Relaxed point defects in Ta2W2O11 (R-3m)

Each is one defect in a periodic cell, named by the atoms that it adds and removes. Nearby atoms may have rearranged, and its site needn't be the most stable one. Unless it was free, the lattice is the bulk crystal's, which may come from another functional.

O in place of one W atom (O45Ta8W7, charge +1, atomic moments summing to 0.9 μB), loosely relaxed in r2SCAN+rVV10:
60
Lattice="-5.644 -3.2586 8.3274 0 6.5172 8.3274 -5.644 3.2586 -8.3274" pbc="T T T"
Ta -5.675 3.251 -5.153
O -4.293 4.152 -4.185
O -5.672 1.656 -4.107
O -4.308 0.799 -1.856
O -2.932 3.373 -1.912
O -8.238 3.322 -1.754
W -5.628 6.63 -1.359
W -8.459 1.583 -1.306
W -2.832 1.677 -1.313
O -8.628 1.445 0.406
O -2.695 1.646 0.404
O -5.697 6.586 0.359
O -6.565 3.327 1.157
O -7.124 4.442 1.459
O -3.562 5.263 1.473
O -4.229 -0.684 1.845
O -11.181 1.419 1.758
O -9.767 4.018 1.831
O -6.949 8.92 1.844
O -5.277 1.619 1.925
O -4.181 8.832 2.032
O -1.364 3.879 2.101
O -5.739 2.795 2.353
Ta -5.617 -0.04 3.175
Ta -8.512 4.928 3.164
Ta -2.817 4.73 3.25
O -8.313 3.226 3.995
O -7.095 0.746 4.062
O -1.485 0.806 4.083
O -3.166 3.092 4.078
O -7.046 5.718 4.092
O -4.214 5.73 4.106
O -1.448 5.54 4.242
O -9.917 5.574 4.182
O -4.295 0.574 4.393
Ta -8.463 1.655 5.082
Ta -5.622 6.494 5.126
Ta -2.851 1.538 5.214
O -4.277 -2.307 6.186
O -1.402 2.53 6.232
O -7.028 -2.369 6.294
O -7.045 2.377 6.346
O -9.779 2.573 6.341
O -5.595 4.866 6.345
O -7.015 7.197 6.468
O -4.1 2.324 6.587
W -5.608 3.21 7.029
O -2.818 4.893 7.834
O -8.629 5.003 7.824
O -5.712 0.029 7.877
O -5.743 3.314 8.749
W -8.417 4.895 9.53
W -5.596 -0.109 9.6
W -2.814 4.906 9.56
O -6.966 5.784 10.025
O -8.224 3.064 10.076
O -2.923 3.23 10.208
O -5.746 4.726 12.217
Ta -5.697 3.266 13.435
O -5.643 1.848 14.845

O in place of one W atom (O45Ta8W7, charge -1, atomic moments summing to 0.8 μB), loosely relaxed in r2SCAN+rVV10:
60
Lattice="-5.644 -3.2586 8.3274 0 6.5172 8.3274 -5.644 3.2586 -8.3274" pbc="T T T"
Ta -5.634 3.294 -5.131
O -5.582 1.696 -4.098
O -7.027 4.118 -4.125
O -7.076 0.782 -1.949
O -4.303 0.841 -1.773
O -7.132 5.517 -1.695
O -4.207 5.483 -1.711
W -8.558 1.585 -1.312
W -2.748 1.608 -1.275
W -5.657 6.471 -1.298
O -5.729 2.782 -0.134
O -8.51 1.676 0.422
O -2.709 1.744 0.447
O -5.647 6.863 0.382
O -5.676 2.384 1.05
O -5.664 1.069 1.191
O -2.918 6.417 1.748
O -9.766 4.055 1.94
O -7.18 3.988 2.032
O -4.278 4.009 2.125
Ta -2.999 4.79 3.018
Ta -8.425 4.925 3.22
Ta -5.66 0.017 3.292
O -7.044 1.128 4.017
O -4.236 1.062 4.01
O -6.95 5.718 4.102
O -9.862 0.903 4.152
O -4.163 5.795 4.243
O -2.637 3.354 4.319
O -8.654 3.441 4.441
O -5.691 -1.369 4.482
Ta -8.466 1.707 5.175
Ta -2.818 1.695 5.151
Ta -5.571 6.557 5.186
O -0.013 4.733 6.069
O -8.323 -0.023 6.273
O -2.997 -0.024 6.285
O -7.116 2.415 6.528
O -4.202 2.434 6.459
O -5.664 4.964 6.468
O -9.984 7.149 6.544
O -1.369 7.123 6.526
W -5.647 3.285 7.095
O -5.599 0.038 7.877
O -8.35 4.99 7.907
O -2.915 5.023 7.928
O -5.596 3.299 8.825
W -5.606 0.008 9.611
W -8.473 4.881 9.631
W -2.838 4.887 9.654
O -2.756 3.169 10.112
O -5.653 -1.691 10.194
O -7.051 0.858 10.216
O -9.924 5.755 10.233
O -1.39 5.74 10.295
O -7.027 5.634 10.411
O -4.294 5.636 10.412
O -7.041 2.698 12.29
O -4.21 2.741 12.334
Ta -5.707 3.228 13.38

O in place of one W atom (O45Ta8W7, charge -3, atomic moments summing to 0.9 μB), loosely relaxed in r2SCAN+rVV10:
60
Lattice="-5.644 -3.2586 8.3274 0 6.5172 8.3274 -5.644 3.2586 -8.3274" pbc="T T T"
Ta -5.606 3.338 -5.125
O -5.621 1.695 -4.147
O -6.935 4.192 -4.052
O -9.807 0.775 -1.961
O -8.414 3.213 -1.967
O -4.212 0.837 -1.908
O -2.976 3.471 -1.738
O -7.053 5.604 -1.652
W -2.743 1.709 -1.346
W -8.478 1.63 -1.162
W -5.617 6.631 -1.242
O -6.801 1.429 0.184
O -2.571 1.404 0.354
O -9.326 2.018 0.382
O -5.354 6.725 0.458
O -6.984 1.942 1.47
O -7.154 4.454 1.558
O -4.339 -0.478 1.729
O -0.048 1.486 1.865
O -4.041 3.941 1.916
O -1.375 -0.772 1.989
O -7.02 -0.767 2.102
O -5.857 1.795 2.162
Ta -8.217 4.814 2.9
Ta -2.924 4.778 2.961
Ta -5.524 -0.002 3.301
O -8.199 3.112 3.936
O -9.779 0.846 4.148
O -4.124 0.958 4.145
O -6.934 5.669 4.086
O -4.166 5.794 4.09
O -9.818 5.439 4.237
O -6.941 0.641 4.443
O -2.715 3.363 4.373
Ta -8.375 1.687 5.139
Ta -5.62 6.545 5.092
Ta -2.731 1.741 5.238
O -6.969 -2.219 6.146
O -9.83 2.651 6.273
O -7.054 7.244 6.308
O -5.481 4.922 6.394
O -7.127 2.572 6.485
O -0.177 5.05 6.491
O -4.157 2.332 6.571
W -5.593 3.293 7.093
O -5.865 0.238 7.815
O -2.738 4.776 7.939
O -8.341 5.171 7.943
O -5.641 3.465 8.815
W -5.493 -0.076 9.488
W -8.4 4.89 9.657
W -2.879 5.038 9.651
O -8.341 3.14 10.016
O -4.201 0.992 10.118
O -6.907 0.659 10.325
O -9.868 5.689 10.296
O -3.026 3.469 10.461
O -6.938 2.563 12.295
O -5.25 4.865 12.384
Ta -5.536 3.128 13.296

Ta in place of one O atom (O43Ta9W8, charge +1), loosely relaxed in r2SCAN+rVV10:
60
Lattice="-5.644 -3.2586 8.3274 0 6.5172 8.3274 -5.644 3.2586 -8.3274" pbc="T T T"
Ta -5.549 3.246 -5.334
O -5.49 1.747 -4.13
O -3.034 3.174 -2.07
O -7.009 0.823 -1.968
O -4.272 5.644 -1.871
O -1.393 0.808 -1.809
O -5.634 8.217 -1.849
O -9.945 0.749 -1.64
W -2.928 1.564 -1.275
W -8.456 1.704 -1.346
W -5.694 6.534 -1.24
O -5.547 3.426 -0.297
O -2.902 1.73 0.444
O -8.35 2.002 0.354
O -5.688 6.552 0.485
W -5.708 3.105 1.398
O -5.854 1.31 1.623
O -2.886 6.264 1.732
O -7.117 4.017 2.025
O -6.996 8.831 1.957
O -4.207 -0.805 2.091
O -1.4 3.768 2.134
O -9.853 3.946 2.096
O -4.206 3.765 2.269
Ta -5.647 0.083 3.234
Ta -8.481 4.918 3.244
Ta -2.616 4.893 3.165
O -1.309 1.033 3.888
O -4.295 1.294 3.943
O -9.856 0.977 3.955
O -4.275 5.678 4.018
O -7.067 5.905 4.03
O -7.039 0.939 4.222
O -5.482 -1.42 4.429
O -8.389 3.384 4.39
Ta -4.534 3.548 4.396
Ta -2.649 1.654 5.034
Ta -5.639 6.586 5.081
Ta -8.544 1.64 5.165
O -5.711 4.626 5.952
O -2.977 -0.01 6.057
O -4.292 2.422 6.222
O -1.549 2.472 6.441
O -4.338 7.069 6.527
O -7.27 2.231 6.703
W -5.773 3.125 7.07
O -5.591 0.339 7.916
O -8.087 4.857 7.902
O -2.887 4.973 7.925
O -5.533 3.42 8.76
W -5.571 -0.104 9.594
W -8.352 4.745 9.612
W -2.86 4.811 9.647
O -5.547 -1.886 9.81
O -2.918 3.069 10.097
O -9.843 5.626 10.116
O -6.996 5.477 10.53
O -6.975 2.585 12.502
O -4.197 2.57 12.562
Ta -5.592 3.371 13.585

Ta in place of one O atom (O43Ta9W8, charge +5), loosely relaxed in r2SCAN+rVV10:
60
Lattice="-5.644 -3.2586 8.3274 0 6.5172 8.3274 -5.644 3.2586 -8.3274" pbc="T T T"
O -5.656 4.639 -6.472
Ta -5.616 3.202 -5.207
O -4.413 4.2 -3.955
O -6.856 4.279 -3.951
O -5.656 2.005 -3.507
Ta -5.726 3.97 -2.236
O -7.802 3.147 -2.005
O -3.535 3.302 -1.869
O -4.739 5.607 -1.851
O -7.119 5.424 -1.702
W -8.349 1.531 -1.293
W -2.9 1.616 -1.322
W -6.009 6.881 -1.033
O -2.675 1.543 0.379
O -8.538 1.68 0.412
O -5.333 6.838 0.543
W -5.673 3.349 1.181
O -5.667 1.641 1.68
O -4.207 4.127 1.747
O -7.089 4.22 1.774
O -9.807 3.978 2.016
O -1.431 3.951 2.065
O -4.233 8.824 2.186
O -7.122 8.763 2.27
Ta -5.608 -0.022 2.927
Ta -2.808 4.966 3.171
Ta -8.485 4.855 3.257
O -4.166 0.753 4.004
O -4.254 5.917 4.013
O -7.045 0.721 4.137
O -7.06 5.889 4.073
O -9.875 5.641 4.221
O -1.438 5.74 4.19
O -8.325 3.24 4.283
O -2.958 3.32 4.257
Ta -8.332 1.579 5.139
Ta -2.967 1.68 5.1
Ta -5.649 6.497 5.188
O -5.645 4.666 6.107
O -7.024 -2.162 6.198
O -4.248 -2.249 6.27
O -4.252 2.147 6.491
O -11.224 5.121 6.473
O -7.285 2.212 6.647
O -4.192 6.97 6.6
O -6.957 6.971 6.676
W -5.713 3.113 6.995
O -2.139 4.472 7.913
O -8.584 4.95 7.871
O -5.692 0.115 7.986
O -5.566 3.444 8.667
W -8.475 4.805 9.573
W -2.783 4.788 9.591
W -5.634 -0.091 9.691
O -4.241 5.789 9.878
O -8.281 3.089 10.054
O -7.035 5.752 10.09
O -3.026 3.209 10.276
O -5.525 4.87 12.194
Ta -5.621 3.397 13.397

Ta in place of one O atom (O43Ta9W8, charge -1), loosely relaxed in r2SCAN+rVV10:
60
Lattice="-5.644 -3.2586 8.3274 0 6.5172 8.3274 -5.644 3.2586 -8.3274" pbc="T T T"
Ta -5.623 3.271 -5.161
O -5.395 1.718 -4.041
O -6.853 4.244 -4.041
O -9.59 0.985 -2.234
O -3.471 3.062 -1.915
O -4.732 5.239 -1.912
O -6.51 1.209 -1.704
O -7.851 3.538 -1.703
Ta -5.708 3.22 -1.36
W -2.856 1.428 -1.248
W -8.308 1.723 -1.197
W -5.838 6.593 -1.246
O -8.634 1.535 0.483
O -2.748 1.463 0.473
O -5.756 6.665 0.476
W -5.578 3.296 1.16
O -4.024 4.195 1.617
O -0.131 1.465 1.756
O -4.435 8.927 1.763
O -5.599 1.591 1.934
O -7.062 4.129 1.941
O -7.152 -0.613 1.991
O -9.752 3.886 1.994
Ta -2.842 4.875 3.036
Ta -5.623 0.087 3.136
Ta -8.379 4.862 3.138
O -9.751 0.889 3.949
O -2.899 3.223 4.033
O -4.302 5.652 4.035
O -4.071 0.614 4.177
O -1.44 5.683 4.178
O -7.146 5.941 4.177
O -6.982 0.841 4.387
O -8.406 3.308 4.387
Ta -2.814 1.681 5.125
Ta -5.595 6.499 5.126
Ta -8.493 1.613 5.172
O -4.462 2.307 6.215
O -5.881 4.764 6.22
O -6.91 -2.299 6.381
O -11.092 4.95 6.393
O -1.821 2.843 6.505
O -4.094 6.779 6.507
O -7.432 2.228 6.777
W -5.846 3.144 6.996
O -5.542 0.068 7.848
O -8.36 4.939 7.848
O -2.566 5.036 7.98
O -5.508 3.337 8.68
W -5.581 -0.076 9.581
W -8.498 4.978 9.581
W -2.875 4.856 9.674
O -2.918 3.117 10.121
O -4.402 5.69 10.119
O -6.976 0.845 10.219
O -8.397 3.311 10.222
O -1.548 5.621 10.611
O -4.264 2.413 12.372
O -5.688 4.873 12.365
Ta -5.61 3.278 13.34

Ta in place of one O atom (O43Ta9W8, charge +2, atomic moments summing to 0.7 μB), loosely relaxed in r2SCAN+rVV10:
60
Lattice="-5.644 -3.2586 8.3274 0 6.5172 8.3274 -5.644 3.2586 -8.3274" pbc="T T T"
Ta -5.557 3.215 -5.316
O -5.49 1.702 -4.141
O -3.026 3.174 -2.098
O -6.991 0.836 -1.961
O -4.279 5.638 -1.904
O -5.632 8.217 -1.874
O -1.38 0.807 -1.818
O -9.929 0.698 -1.6
W -2.918 1.578 -1.286
W -8.447 1.665 -1.306
W -5.702 6.528 -1.293
O -5.556 3.453 -0.341
O -2.898 1.785 0.427
O -8.284 1.961 0.384
O -5.734 6.506 0.429
W -5.708 3.15 1.353
O -5.805 1.377 1.658
O -2.909 6.263 1.7
O -6.968 8.805 1.914
O -7.129 4.023 1.996
O -4.178 -0.763 2.093
O -1.435 3.78 2.136
O -9.865 3.933 2.107
O -4.269 3.803 2.336
Ta -2.593 4.966 3.137
Ta -5.632 0.06 3.214
Ta -8.483 4.92 3.236
O -1.368 0.916 3.91
O -4.343 1.426 3.924
O -9.872 0.963 3.958
O -7.035 5.864 4.025
O -4.188 5.676 4.113
O -7.022 0.938 4.193
O -5.442 -1.409 4.442
O -8.384 3.379 4.37
Ta -4.515 3.558 4.453
Ta -8.531 1.634 5.136
Ta -2.688 1.572 5.058
Ta -5.636 6.557 5.11
O -5.721 4.606 5.981
O -3.006 -0.032 6.116
O -4.281 2.405 6.258
O -1.563 2.52 6.308
O -4.331 7.077 6.543
O -7.286 2.226 6.697
W -5.783 3.095 7.098
O -5.594 0.343 7.939
O -8.127 4.914 7.893
O -2.89 4.956 7.914
O -5.592 3.429 8.788
W -5.593 -0.108 9.614
W -8.341 4.764 9.598
W -2.85 4.81 9.634
O -5.562 -1.884 9.842
O -2.93 3.075 10.101
O -9.827 5.612 10.123
O -6.979 5.522 10.504
O -6.966 2.575 12.509
O -4.19 2.584 12.56
Ta -5.565 3.381 13.61

Ta in place of one O atom (O43Ta9W8, charge +6, atomic moments summing to 0.7 μB), loosely relaxed in r2SCAN+rVV10:
60
Lattice="-5.644 -3.2586 8.3274 0 6.5172 8.3274 -5.644 3.2586 -8.3274" pbc="T T T"
Ta -5.59 3.167 -5.421
O -4.394 4.183 -4.153
O -6.838 4.351 -4.125
O -5.656 2.037 -3.629
Ta -5.746 3.965 -2.552
O -7.663 3.106 -2.105
O -4.771 5.626 -2.083
O -3.697 3.314 -1.933
O -7.124 5.37 -1.789
W -8.264 1.56 -1.281
W -2.972 1.673 -1.313
W -6.02 6.808 -1.076
O -2.884 1.698 0.399
O -8.293 1.839 0.419
O -5.33 6.559 0.469
W -5.678 3.344 1.369
O -5.693 1.668 1.91
O -4.215 4.108 1.921
O -7.07 4.24 1.931
O -4.242 8.745 2.003
O -9.814 3.981 2.071
O -1.416 3.923 2.168
O -7.149 8.743 2.186
Ta -5.616 -0.082 3.022
Ta -8.553 4.899 3.338
Ta -2.749 5.004 3.25
O -4.131 0.693 4.022
O -4.237 5.982 3.994
O -7.102 5.953 4.087
O -7.061 0.681 4.192
O -8.307 3.25 4.285
O -2.988 3.35 4.297
O -1.435 5.752 4.338
O -9.906 5.64 4.359
Ta -8.372 1.601 5.121
Ta -2.981 1.704 5.085
Ta -5.649 6.504 5.141
O -5.652 4.652 6.022
O -7.027 -2.119 6.341
O -4.227 -2.225 6.413
O -4.279 2.142 6.451
O -7.32 2.212 6.632
O -11.201 5.14 6.631
O -4.214 6.997 6.588
O -6.901 6.982 6.692
W -5.741 3.12 6.95
O -8.442 4.84 7.827
O -2.154 4.364 7.911
O -5.715 0.275 8.025
O -5.557 3.503 8.609
W -8.384 4.739 9.532
W -2.845 4.74 9.564
W -5.635 -0.058 9.705
O -4.268 5.78 9.893
O -5.632 -1.897 10.007
O -8.207 3.036 10.069
O -7.009 5.737 10.112
O -3.093 3.198 10.323
O -5.529 4.837 12.31
Ta -5.627 3.417 13.581

W in place of one O atom (O43Ta8W9, charge +2, atomic moments summing to 1.8 μB), loosely relaxed in r2SCAN+rVV10:
60
Lattice="-5.644 -3.2586 8.3274 0 6.5172 8.3274 -5.644 3.2586 -8.3274" pbc="T T T"
Ta -5.579 3.196 -5.256
O -4.247 4.013 -4.16
O -7.036 1.021 -2.086
O -4.242 0.838 -1.99
O -5.592 8.174 -1.869
O -1.332 0.763 -1.789
O -4.156 5.635 -1.816
O -9.902 0.653 -1.652
W -2.806 1.649 -1.265
W -8.491 1.691 -1.281
W -5.616 6.499 -1.259
O -5.644 3.408 -0.45
O -8.244 1.801 0.423
O -2.922 1.65 0.459
O -5.689 6.52 0.462
W -5.731 3.116 1.253
O -9.843 -0.663 1.716
O -5.762 1.362 1.658
O -8.39 6.436 1.883
O -3.155 6.417 1.916
O -7.104 4.013 1.969
O -1.481 4.024 1.954
O -4.254 3.801 2.141
Ta -2.662 4.986 3.126
Ta -5.659 -0.017 3.175
Ta -8.48 4.894 3.201
O -4.317 1.206 3.984
O -5.515 8.026 3.975
O -1.403 0.748 4.062
O -7.065 0.873 4.105
O -8.597 3.266 4.181
W -4.336 3.278 4.167
O -7.041 5.635 4.208
O -4.287 5.365 4.33
O -5.521 -1.5 4.374
Ta -8.49 1.62 5.138
Ta -2.675 1.531 5.175
Ta -5.654 6.529 5.168
O -4.238 2.713 6.191
O -1.472 2.484 6.333
O -3.167 0.084 6.361
O -7.088 2.5 6.358
O -8.397 0.079 6.453
O -5.779 5.146 6.662
W -5.717 3.391 7.075
O -5.632 -0.008 7.858
O -8.291 4.76 7.885
O -2.971 4.871 7.888
O -5.666 3.117 8.785
W -5.61 0.005 9.583
W -8.457 4.824 9.599
W -2.794 4.867 9.607
O -1.288 5.731 10.088
O -5.567 -1.671 10.185
O -4.172 0.877 10.18
O -6.97 5.497 10.354
O -4.186 5.704 10.382
O -4.224 2.534 12.506
O -7.029 2.488 12.577
Ta -5.576 3.31 13.59

W in place of one O atom (O43Ta8W9, charge +4), loosely relaxed in r2SCAN+rVV10:
60
Lattice="-5.644 -3.2586 8.3274 0 6.5172 8.3274 -5.644 3.2586 -8.3274" pbc="T T T"
Ta -5.572 3.169 -5.195
O -7.036 3.988 -4.168
O -7.072 0.985 -2.06
O -1.339 0.789 -1.902
O -2.822 3.301 -1.932
O -4.165 5.688 -1.899
O -9.944 0.709 -1.681
W -2.806 1.627 -1.289
W -8.538 1.696 -1.264
W -5.582 6.576 -1.291
O -5.665 3.417 -0.52
O -8.367 1.737 0.44
O -2.818 1.671 0.435
O -5.576 6.587 0.428
W -5.779 3.154 1.183
O -5.838 1.408 1.603
O -11.21 1.499 1.846
O -7.162 4.052 1.836
O -3.154 6.357 1.867
O -6.926 8.941 1.87
O -4.18 -0.708 1.991
O -1.525 3.908 1.985
O -4.341 3.774 2.204
Ta -5.697 -0.021 3.066
Ta -2.622 4.983 3.052
Ta -8.453 4.907 3.199
O -4.252 1.401 3.876
O -9.851 0.79 4.127
O -6.964 0.913 4.133
O -6.93 5.626 4.133
O -5.439 8.007 4.061
O -8.442 3.282 4.192
W -4.365 3.279 4.202
O -9.803 5.803 4.205
O -5.455 -1.46 4.299
O -4.201 5.173 4.467
Ta -8.46 1.619 5.122
Ta -2.625 1.537 5.269
Ta -5.701 6.543 5.261
O -4.285 2.747 6.19
O -1.488 2.557 6.344
O -3.178 0.129 6.408
O -11.23 4.982 6.419
O -4.251 7.236 6.416
O -7.125 2.414 6.491
O -5.883 5.068 6.67
W -5.775 3.342 7.158
O -5.555 -0.024 7.901
O -8.397 4.81 7.872
O -2.857 4.885 7.894
O -5.726 3.14 8.874
W -5.602 -0.073 9.621
W -8.498 4.806 9.584
W -2.785 4.883 9.617
O -9.869 5.795 10.085
O -2.811 3.188 10.204
O -4.213 0.817 10.289
O -7.008 5.504 10.35
O -6.997 2.529 12.446
Ta -5.568 3.355 13.52

W in place of one O atom (O43Ta8W9, charge +3, atomic moments summing to 0.9 μB), loosely relaxed in r2SCAN+rVV10:
60
Lattice="-5.644 -3.2586 8.3274 0 6.5172 8.3274 -5.644 3.2586 -8.3274" pbc="T T T"
Ta -5.559 3.188 -5.304
O -4.25 4.007 -4.182
O -7.03 1.069 -2.123
O -4.213 0.798 -2.035
O -4.144 5.631 -1.813
O -1.306 0.766 -1.744
O -9.862 0.692 -1.593
W -2.808 1.641 -1.271
W -8.46 1.761 -1.298
W -5.598 6.498 -1.255
O -5.661 3.393 -0.479
O -2.955 1.65 0.447
O -8.14 1.934 0.392
O -5.672 6.487 0.463
W -5.834 3.06 1.21
O -5.81 1.311 1.646
O -11.172 1.571 1.809
O -8.408 6.446 1.9
O -7.141 4.02 1.954
O -1.513 3.971 2.004
O -3.154 6.363 1.955
O -4.167 -0.786 2.096
O -4.355 3.662 2.188
Ta -5.674 -0.043 3.177
Ta -8.497 4.903 3.217
Ta -2.609 4.997 3.18
O -5.504 8.018 3.943
O -1.398 0.771 4.004
O -4.354 1.273 3.983
O -7.064 0.878 4.099
O -8.602 3.267 4.185
W -4.375 3.277 4.16
O -7.021 5.624 4.195
O -4.297 5.301 4.323
O -5.514 -1.492 4.413
Ta -8.499 1.609 5.125
Ta -2.632 1.553 5.134
Ta -5.669 6.551 5.159
O -4.243 2.813 6.152
O -3.183 0.127 6.297
O -7.076 2.493 6.345
O -1.459 2.513 6.287
O -8.402 0.066 6.437
O -11.19 4.932 6.508
O -5.816 5.168 6.656
W -5.75 3.418 7.086
O -5.628 0.034 7.869
O -8.241 4.681 7.904
O -3.004 4.866 7.901
O -5.694 3.134 8.791
W -5.62 0.007 9.591
W -8.445 4.767 9.611
W -2.8 4.872 9.616
O -9.822 5.826 10.01
O -1.273 5.723 10.061
O -4.204 0.892 10.21
O -6.974 5.44 10.395
O -7.003 2.481 12.63
O -4.206 2.556 12.552
Ta -5.541 3.332 13.659

W in place of one O atom (O43Ta8W9, charge +1, atomic moments summing to 0.9 μB), loosely relaxed in r2SCAN+rVV10:
60
Lattice="-5.644 -3.2586 8.3274 0 6.5172 8.3274 -5.644 3.2586 -8.3274" pbc="T T T"
Ta -5.593 3.237 -5.265
O -4.27 4.049 -4.157
O -7.037 1.005 -2.062
O -4.238 0.847 -2.003
O -1.339 0.772 -1.782
O -4.13 5.636 -1.798
O -9.906 0.703 -1.673
W -8.487 1.747 -1.32
W -2.811 1.657 -1.264
W -5.579 6.506 -1.221
O -5.62 3.397 -0.443
O -8.233 1.947 0.383
O -2.924 1.643 0.462
O -5.672 6.485 0.502
W -5.754 3.094 1.257
O -5.791 1.33 1.651
O -11.151 1.571 1.776
O -8.405 6.443 1.863
O -7.098 4.03 1.991
O -3.123 6.372 2.042
O -4.187 -0.805 2.059
O -4.27 3.764 2.124
Ta -5.668 -0.03 3.19
Ta -8.483 4.906 3.194
Ta -2.668 4.851 3.207
O -1.387 0.85 3.99
O -5.534 8.066 3.988
O -7.12 0.843 4.073
O -4.395 1.158 4.061
W -4.349 3.249 4.17
O -8.594 3.279 4.18
O -7.085 5.691 4.204
O -4.372 5.329 4.33
O -1.391 5.626 4.349
O -5.574 -1.548 4.35
Ta -8.491 1.629 5.131
Ta -2.671 1.665 5.118
Ta -5.659 6.552 5.151
O -3.096 0.088 6.225
O -4.209 2.717 6.224
O -7.064 2.486 6.314
O -1.415 2.516 6.338
O -8.397 0.085 6.453
O -11.181 4.945 6.547
O -5.792 5.175 6.657
W -5.712 3.411 7.04
O -5.627 0.034 7.822
O -8.313 4.623 7.933
O -2.965 4.907 7.878
O -5.635 3.146 8.753
W -5.589 0.012 9.55
W -2.803 4.878 9.599
W -8.463 4.747 9.651
O -1.294 5.73 10.086
O -9.831 5.819 10.073
O -4.16 0.888 10.162
O -7.082 0.76 10.274
O -6.968 5.458 10.342
O -4.25 2.516 12.499
Ta -5.589 3.279 13.603

Zr in place of one Ta atom (O44Ta7W8Zr, charge +1), loosely relaxed in r2SCAN+rVV10:
60
Lattice="-5.644 -3.2586 8.3274 0 6.5172 8.3274 -5.644 3.2586 -8.3274" pbc="T T T"
Zr -5.908 3.172 -5.801
O -4.518 2.719 -4.342
O -4.199 5.457 -2.136
O -4.305 1.048 -1.982
O -7.099 5.585 -2.001
O -7.025 0.851 -1.932
O -5.617 8.083 -1.941
O -1.418 0.692 -1.718
O -9.976 0.796 -1.714
W -5.616 6.368 -1.409
W -8.471 1.699 -1.281
W -2.816 1.699 -1.214
O -5.674 3.34 -0.388
O -5.576 6.329 0.311
O -8.349 1.823 0.44
O -2.984 1.575 0.494
W -5.678 3.238 1.341
O -5.688 1.512 1.865
O -7.216 -0.713 2.012
O -4.213 4.061 1.979
O -3.025 6.55 1.973
O -7.117 4.04 2.067
O -9.862 3.973 2.348
Ta -2.804 4.935 3.187
Ta -5.808 0.034 3.25
Ta -8.407 4.922 3.353
O -1.536 0.725 3.88
O -5.505 8.136 3.943
O -6.975 5.98 4.05
O -2.671 3.259 4.056
O -7.23 0.938 4.236
O -4.4 0.932 4.164
O -4.165 5.643 4.316
O -9.789 5.897 4.271
O -5.789 -1.527 4.363
O -8.181 3.479 4.585
Ta -2.78 1.568 4.944
Ta -5.593 6.567 5.186
Ta -8 1.895 5.641
O -2.853 0.06 6.288
O -4.056 2.516 6.335
O -5.707 5.065 6.462
O -8.208 0.183 6.674
O -6.713 2.549 6.804
W -5.169 3.526 7.235
O -3.445 4.689 7.704
O -8.13 4.662 7.844
O -5.246 0.43 7.948
O -5.169 3.408 9.016
W -3.286 4.595 9.502
W -8.539 4.895 9.504
O -10.093 5.786 9.501
W -5.589 0.212 9.624
O -1.739 5.425 9.83
O -5.788 -1.546 9.915
O -7.1 1.082 10.063
O -2.862 2.992 10.148
O -4.444 5.607 10.415
O -6.998 2.489 12.484
Ta -5.649 3.295 13.57

Zr in place of one Ta atom (O44Ta7W8Zr, atomic moments summing to 0.9 μB), loosely relaxed in r2SCAN+rVV10:
60
Lattice="-5.644 -3.2586 8.3274 0 6.5172 8.3274 -5.644 3.2586 -8.3274" pbc="T T T"
Zr -5.638 3.288 -5.339
O -5.646 1.643 -4.129
O -8.472 3.222 -1.993
O -2.871 3.301 -1.92
O -7.012 0.726 -1.848
O -4.326 0.763 -1.812
O -1.399 0.779 -1.846
O -7.094 5.579 -1.795
O -4.162 5.689 -1.848
O -9.969 0.733 -1.718
W -2.863 1.638 -1.251
W -8.467 1.592 -1.242
W -5.645 6.484 -1.239
O -5.579 3.296 -0.424
O -8.387 1.746 0.478
O -2.847 1.699 0.478
O -5.606 6.505 0.49
W -5.664 3.237 1.305
O -5.7 1.531 1.857
O -7.124 4.104 1.887
O -4.256 -0.753 1.952
O -4.224 4.029 2.032
O -1.485 3.994 1.963
Ta -5.633 0.013 3.222
Ta -8.465 4.909 3.197
Ta -2.792 4.911 3.179
O -1.479 0.927 4.073
O -9.87 0.959 4.086
O -7.039 5.763 4.114
O -7.07 0.812 4.166
O -4.275 0.944 4.176
O -8.399 3.318 4.222
O -9.85 5.742 4.232
O -4.184 5.792 4.162
O -5.563 -1.576 4.291
O -2.795 3.356 4.312
Ta -8.5 1.635 5.13
Ta -2.814 1.635 5.185
Ta -5.653 6.55 5.158
O -5.639 4.863 6.32
O -0.08 4.905 6.441
O -7.09 2.389 6.468
O -4.152 2.386 6.543
W -5.645 3.237 7.076
O -5.647 0.307 7.824
O -3.018 4.847 7.805
O -8.332 4.924 7.813
O -5.729 3.38 8.811
W -5.648 0.04 9.538
W -8.345 4.791 9.542
W -2.905 4.839 9.537
O -5.606 -1.713 9.85
O -1.387 5.629 10.02
O -8.45 3.067 10.085
O -9.792 5.621 10.146
O -2.894 3.151 10.16
O -4.222 0.809 10.301
O -6.945 5.634 10.281
O -7.026 2.531 12.446
Ta -5.64 3.272 13.537
